Relaxed surfaces of Cu3CsRb2As2O8 (R-3m)

Miller indices refer to the conventional cell with roughly a = 6.1 Å, c = 26.0 Å. A slab's termination, or an adsorbate's site, needn't be the most stable one. Unless it was free, the lattice is the bulk crystal's, which may come from another functional.

A (0001) slab (8 As, 4 Cs, 12 Cu, 32 O and 8 Rb atoms), relaxed in r2SCAN:
64
Lattice="6.1352 0 0 0 10.6265 0 0 0 34.1632" pbc="T T F"
Cs 0 0.008 8.432
O 0 3.062 8.607
O 3.068 9.349 8.574
Rb 3.068 1.907 10.231
As 0 3.366 10.223
As 3.068 9.023 10.193
Rb 0 6.886 10.303
O 3.068 7.362 10.626
O 1.378 4.242 10.757
O 4.757 4.242 10.757
O 1.658 9.742 10.87
O 4.477 9.742 10.87
O 0 1.821 10.985
Cu 3.068 7.122 12.455
Cu 1.515 4.386 12.578
Cu 4.621 4.386 12.578
Cu 1.511 9.754 12.69
Cu 4.624 9.754 12.69
Cu 0 1.723 12.796
O 3.068 6.931 14.271
O 1.672 4.52 14.394
O 4.463 4.52 14.394
O 1.391 9.791 14.516
O 4.745 9.791 14.516
O 0 1.577 14.621
Rb 3.068 1.768 14.738
Rb 0 7.066 14.884
As 3.068 5.355 14.951
As 0 10.57 15.158
O 3.068 5.463 16.593
O 0 10.473 16.799
Cs 0 3.596 17.072
Cs 3.068 8.801 17.091
O 3.068 1.924 17.364
O 0 6.935 17.57
As 3.068 1.827 19.006
As 0 7.043 19.212
Rb 3.068 5.331 19.279
Rb 0 0.003 19.426
O 3.068 0.194 19.542
O 1.677 2.606 19.647
O 4.458 2.606 19.647
O 1.395 7.877 19.769
O 4.74 7.877 19.769
O 0 5.466 19.892
Cu 3.068 0.048 21.367
Cu 1.557 2.644 21.473
Cu 4.578 2.644 21.473
Cu 1.553 8.011 21.585
Cu 4.582 8.011 21.585
Cu 0 5.275 21.708
O 3.068 10.576 23.178
O 1.409 2.656 23.294
O 4.726 2.656 23.294
O 1.689 8.156 23.406
O 4.446 8.156 23.406
O 0 5.035 23.537
Rb 3.068 5.512 23.86
As 3.068 9.032 23.94
Rb 0 10.491 23.932
As 0 3.375 23.97
O 0 3.048 25.589
O 3.068 9.336 25.557
Cs 3.068 1.763 25.731

A (0001) slab (4 As, 2 Cs, 6 Cu, 16 O and 4 Rb atoms), relaxed in r2SCAN with the first 16 atoms held:
32
Lattice="6.1352 0 0 -3.0676 5.3132 0 0 0 33.7878" pbc="T T F"
Cu 0 1.771 12.636
Cu -1.534 4.428 12.636
Cu 1.534 4.428 12.636
O 0 1.609 14.458
O -1.675 4.509 14.458
O 1.675 4.509 14.458
Rb 3.068 1.771 14.804
As 0 0 15.062
O 0 0 16.706
Cs 0 3.542 17.082
O 3.068 1.771 17.457
As 3.068 1.771 19.102
Rb 0 0 19.36
O 3.068 0.163 19.706
O 1.675 2.575 19.706
O 4.461 2.575 19.706
Cs 0 0 8.431
O 0 3.542 8.507
As 0 3.542 10.165
Rb 3.068 1.771 10.809
O 0 1.931 10.789
O -1.395 4.348 10.789
O 1.395 4.348 10.789
Cu 3.068 0.012 21.541
Cu 1.544 2.651 21.541
Cu 4.591 2.651 21.541
O -1.393 2.738 23.328
O 1.393 2.738 23.328
O 0 5.15 23.328
As 0 3.542 23.95
Rb 0 0 24.759
O 0 3.542 25.583

A (01-12) slab (12 As, 6 Cs, 18 Cu, 48 O and 12 Rb atoms), relaxed in r2SCAN:
96
Lattice="9.5712 0 0 0 12.2704 0 0 0 31.1879" pbc="T T F"
Cs 3.012 0.09 8.559
O 0.081 0.148 9.037
Rb 0.15 3.159 9.129
O 8.27 5.91 9.067
Rb 0.095 9.047 9.133
Cu 6.535 5.352 9.423
O 2.621 9.604 9.731
O 2.772 3.112 9.786
O 4.863 7.934 9.969
O 5.083 1.665 10.116
O 5.048 10.759 10.147
O 5.193 4.468 10.395
O 1.01 6.462 10.509
As 4.083 9.371 10.458
As 4.206 3.053 10.585
As 8.975 6.118 10.638
As 9.442 0.041 10.689
Cu 6.79 1.53 10.734
Cu 6.503 7.753 10.746
Cu 6.782 10.785 10.692
O 8.547 10.894 11.134
O 8.514 1.399 11.268
Cu 6.92 4.031 11.365
O 8.185 7.444 11.397
O 1.277 0.05 11.575
O 8.691 4.695 11.565
Rb 3.327 6.218 11.915
O 3.906 9.262 12.174
O 3.986 3.007 12.289
Rb 3.753 12.254 12.469
Cu 5.538 9.21 13.027
Cs 0.834 9.303 13.138
Cs 0.885 2.895 13.307
Cu 5.557 3.03 13.253
O 7.182 9.248 13.841
Rb 7.748 0.012 13.867
Rb 7.624 6.143 13.971
O 7.198 2.992 14.079
O 0.579 6.093 14.789
O 2.932 7.524 14.797
O 2.967 4.729 14.914
O 0.545 0.034 15.099
O 2.982 1.342 15.089
O 2.905 10.834 15.063
As 2.112 6.139 15.385
Cu 4.631 7.725 15.431
Cu 4.655 4.601 15.594
As 7.21 9.233 15.553
Cu 4.655 10.737 15.594
As 2.101 12.24 15.635
Cu 4.679 1.477 15.757
As 7.199 3.063 15.803
O 6.329 7.861 16.099
O 8.766 9.169 16.089
O 6.406 10.639 16.125
O 6.344 4.474 16.274
O 6.379 1.678 16.391
O 8.731 3.11 16.399
O 2.113 6.211 17.109
Rb 1.687 3.06 17.217
Rb 1.563 9.191 17.321
O 2.129 12.225 17.347
Cu 3.753 6.173 17.935
Cs 8.425 6.308 17.881
Cs 8.476 12.17 18.049
Cu 3.772 12.264 18.161
Rb 5.557 9.219 18.719
O 5.325 6.196 18.899
O 5.404 12.211 19.014
Rb 5.984 2.985 19.273
O 0.62 4.508 19.623
O 8.033 9.153 19.613
O 1.126 1.759 19.79
Cu 2.39 5.172 19.823
O 0.797 7.804 19.92
O 0.764 10.58 20.054
Cu 2.808 1.45 20.442
Cu 2.521 7.673 20.454
As 9.44 9.162 20.499
Cu 2.529 10.688 20.495
As 0.336 3.085 20.55
As 5.105 6.15 20.603
O 8.301 2.741 20.679
As 5.227 12.103 20.73
O 4.117 4.734 20.793
O 4.263 10.714 21.041
O 4.228 7.538 21.072
O 4.448 1.269 21.219
O 6.539 6.09 21.402
O 6.689 11.869 21.457
Cu 2.776 3.851 21.764
Rb 9.215 0.156 22.055
O 1.04 3.292 22.121
Rb 9.16 6.044 22.059
O 9.229 9.055 22.151
Cs 6.299 9.113 22.629

A (11-20) slab (8 As, 4 Cs, 12 Cu, 32 O and 8 Rb atoms), relaxed in r2SCAN:
64
Lattice="9.5712 0 0 -3.9327 9.872 0 0 0 28.6504" pbc="T T F"
O -1.266 7.972 8.349
O 7.418 2.36 8.668
Cu -1.111 3.853 9.035
Rb 2.324 0.618 9.527
O 4.923 1.361 9.468
Rb 3.228 9.198 9.528
As -0.421 7.285 9.581
O 1.232 7.428 9.651
As 6.121 2.449 9.804
O -0.759 5.55 9.789
O 5.513 4.044 10.006
Cs 2.727 4.915 9.974
Cu 6.929 5.269 10.095
O -1.061 7.896 11.095
O 4.973 6.94 11.241
O 6.822 1.984 11.319
Cu -2.834 7.474 11.287
Cu 8.592 2.435 11.41
O 0.786 2.953 11.37
O 3.214 2.947 12.686
Rb 0.073 5.729 12.744
O 2.638 6.566 12.701
As 4.102 7.324 12.672
O 3.937 9.033 12.707
Cu 5.586 9.849 12.722
Cs 4.788 0.001 12.824
O 1.623 0.709 12.789
As 1.653 2.422 12.755
Rb 5.594 4.089 12.961
O 5.005 6.827 14.045
O 0.857 3.023 14.153
Cu -2.849 7.416 14.266
Cu -0.883 2.48 14.384
O -1.109 7.959 14.497
O 6.971 1.891 14.606
Rb 3.627 9.025 15.689
Cs 2.821 4.937 15.827
Rb 2.039 0.793 15.907
O 4.604 1.63 15.95
O 5.903 4.097 15.944
Cu 7.553 4.913 15.928
O -0.343 5.644 15.861
As -0.313 7.358 15.896
As 6.068 2.388 15.979
O 1.247 7.883 15.964
Cu 6.626 7.371 17.24
O 4.856 6.92 17.331
O -1.18 7.889 17.28
O 6.939 2.004 17.41
Cu -0.867 2.538 17.363
O 0.905 2.96 17.555
Cu 8.895 0.333 18.556
O 3.547 8.98 18.645
Cs 0.761 9.851 18.676
As 4.154 7.385 18.847
O 1.207 0.614 18.861
O 3.198 2.492 18.999
As 1.546 2.349 19.069
Rb 5.194 4.262 19.123
Rb 0.358 5.554 19.124
O 2.957 6.297 19.183
Cu -3.077 8.789 19.616
O 5.452 7.296 19.982
O 0.701 3.036 20.301

A (01-15) slab (6 As, 3 Cs, 9 Cu, 24 O and 6 Rb atoms), relaxed in r2SCAN with the first 17 atoms held:
48
Lattice="6.1352 0 0 3.0676 12.549 0 0 0 28.3991" pbc="T T F"
Cu 6.135 5.05 12.317
O 3.068 10.434 12.68
O 1.675 1.828 12.972
O 4.461 1.828 12.972
As 3.068 0.832 13.115
O 6.135 6.226 13.718
Rb 3.068 6.586 13.847
Cu 1.534 3.176 14.2
Cu 4.601 3.176 14.2
Cs 6.135 9.45 14.2
Rb 3.068 12.314 14.552
O 3.068 0.125 14.681
As 6.135 5.519 15.284
O 1.393 4.524 15.428
O 4.742 4.524 15.428
O 3.068 8.466 15.719
Cu 3.068 1.301 16.082
O 6.135 3.265 8.334
Cu 3.068 7.904 9.184
O 1.402 5.54 9.318
O 4.734 5.54 9.318
As 6.135 4.531 9.367
O 3.068 9.699 9.915
Rb 6.135 10.155 10.226
Cu 4.712 6.831 10.606
Cu 7.559 6.831 10.606
Cs 6.135 0.753 10.725
Rb 3.068 3.514 10.691
O 6.135 3.847 10.962
As 3.068 9.206 11.583
O 4.477 8.232 11.778
O 7.794 8.232 11.778
O 6.135 12.311 11.839
O 6.135 6.68 16.456
O 4.45 10.599 16.734
O 7.82 10.599 16.734
As 3.068 9.571 16.961
O 3.068 2.541 17.404
Cs 3.068 5.619 17.71
Cu 4.612 12.031 17.86
Cu 7.658 12.031 17.86
Rb 6.135 8.791 18.316
O 3.068 8.837 18.462
As 3.068 1.809 18.95
O 1.672 0.824 19.094
O 4.463 0.824 19.094
O 3.068 2.992 20.118
Rb 6.135 2.411 20.531
